Relaxed structures: Im-3m Na(100) on I41md NbP(001)

5 cells of Na(100) on 8 of NbP(001), with [012] along [1-10]; the film is strained by +0.8% and +0.8% in the plane and −0.5% along its normal. The learned potential PET-MAD placed the film on the substrate, for up to three pairs of terminations. DFT then relaxed up to 6 Å on each side of the interface, with the rest of the substrate held and the rest of the film rigid, and the same atoms of each slab alone.

The interface (Na30Nb40P40), relaxed in r2SCAN+rVV10:
110
Lattice="6.6686 6.6686 0 -6.6686 6.6686 0 0 0 38.4" pbc="T T F"
P -1.666 4.993 6.989
P 1.668 4.993 6.989
P -5.001 8.327 6.989
P -1.667 8.327 6.989
P 1.668 8.327 6.989
P 5.002 8.327 6.989
P -1.667 11.662 6.989
P 1.668 11.662 6.989
Nb 0.003 3.326 7.872
Nb -3.331 6.66 7.872
Nb 0.003 6.66 7.872
Nb 3.338 6.66 7.872
Nb -3.331 9.994 7.872
Nb 0.003 9.994 7.872
Nb 3.338 9.994 7.872
Nb 0.003 13.329 7.872
P 0.002 1.66 9.809
P -3.333 4.994 9.809
P 0.002 4.994 9.809
P 3.336 4.994 9.809
P -3.333 8.328 9.809
P 0.002 8.328 9.809
P 3.336 8.328 9.809
P 0.002 11.663 9.809
Nb -1.666 3.328 10.774
Nb 1.668 3.328 10.774
Nb -5 6.662 10.774
Nb -1.666 6.662 10.774
Nb 1.668 6.662 10.774
Nb 5.003 6.662 10.774
Nb -1.666 9.997 10.774
Nb 1.668 9.997 10.774
P 0 0 12.664
P -3.334 3.334 12.664
P 0 3.334 12.664
P 3.334 3.334 12.664
P -3.334 6.669 12.664
P 0 6.669 12.664
P 3.334 6.669 12.664
P 0 10.003 12.664
Nb -1.667 1.667 13.607
Nb 1.667 1.667 13.607
Nb -5.001 5.001 13.607
Nb -1.667 5.002 13.607
Nb 1.667 5.002 13.607
Nb 5.002 5.002 13.607
Nb -1.667 8.336 13.607
Nb 1.667 8.336 13.607
P -1.667 3.334 15.503
P 1.667 3.334 15.503
P -5.001 6.67 15.503
P -1.669 6.67 15.503
P 1.666 6.669 15.502
P 5.002 6.669 15.502
P -1.668 10.004 15.503
P 1.667 10.003 15.502
Nb 0 1.667 16.45
Nb -3.335 5.002 16.45
Nb -0.001 5.003 16.448
Nb 3.334 5.003 16.449
Nb -0.001 8.336 16.449
Nb 3.333 8.336 16.448
Nb 0.001 11.671 16.447
Nb -3.334 8.336 16.452
P -5.002 5.006 18.372
P -1.668 5.008 18.372
P 1.665 5.007 18.372
P 5.003 5.004 18.369
P -4.997 8.336 18.38
P -1.667 8.338 18.374
P 1.665 8.337 18.369
P 4.997 8.335 18.373
Nb -3.338 3.336 19.201
Nb -0.004 3.337 19.185
Nb 3.338 3.345 19.2
Nb -3.331 6.667 19.215
Nb 0.001 6.673 19.217
Nb 3.332 6.669 19.205
Nb 6.665 6.669 19.198
Nb 0.002 10.006 19.215
Na 1.675 1.69 21.549
Na -1.666 1.669 21.598
Na 1.629 5.007 21.642
Na -5.005 5.005 21.683
Na -1.66 4.97 21.654
Na 5.02 5.019 21.704
Na -1.651 8.361 21.733
Na 1.68 8.347 21.772
Na -3.446 6.652 24.41
Na 0.165 1.164 24.628
Na 2.852 3.428 24.56
Na 3.474 6.57 24.6
Na -2.641 3.195 24.821
Na -0.153 6.284 24.82
Na 0.2 10.387 24.966
Na 0.337 3.716 27.306
Na -3.664 5.05 27.306
Na 5.672 6.383 27.306
Na 1.67 7.717 27.306
Na -2.331 9.051 27.306
Na -2.343 2.367 29.376
Na 2.992 5.035 29.376
Na -1.009 6.369 29.376
Na -5.01 7.702 29.376
Na 0.325 10.37 29.376
Na 0.325 3.705 31.454
Na -3.676 5.039 31.454
Na 5.66 6.373 31.454
Na 1.659 7.706 31.454
Na -2.343 9.04 31.454

The strained slab of Im-3m Na(100) alone (Na30), relaxed in r2SCAN+rVV10:
30
Lattice="6.6686 6.6686 0 -6.6686 6.6686 0 0 0 24" pbc="T T F"
Na -2.297 2.484 6.803
Na 3.038 5.152 6.803
Na -0.963 6.485 6.803
Na -4.965 7.819 6.803
Na 0.37 10.486 6.803
Na 0.364 3.818 8.936
Na -3.637 5.152 8.936
Na 5.699 6.485 8.936
Na 1.698 7.819 8.936
Na -2.303 9.153 8.936
Na -2.304 2.483 10.98
Na 3.031 5.15 10.98
Na -0.97 6.484 10.98
Na -4.971 7.817 10.98
Na 0.364 10.485 10.98
Na 0.365 3.817 13.048
Na -3.636 5.151 13.048
Na 5.7 6.485 13.048
Na 1.699 7.819 13.048
Na -2.303 9.152 13.048
Na -2.314 2.469 15.118
Na 3.02 5.136 15.118
Na -0.981 6.47 15.118
Na -4.982 7.804 15.118
Na 0.353 10.471 15.118
Na 0.353 3.807 17.197
Na -3.648 5.14 17.197
Na 5.688 6.474 17.197
Na 1.687 7.808 17.197
Na -2.314 9.142 17.197
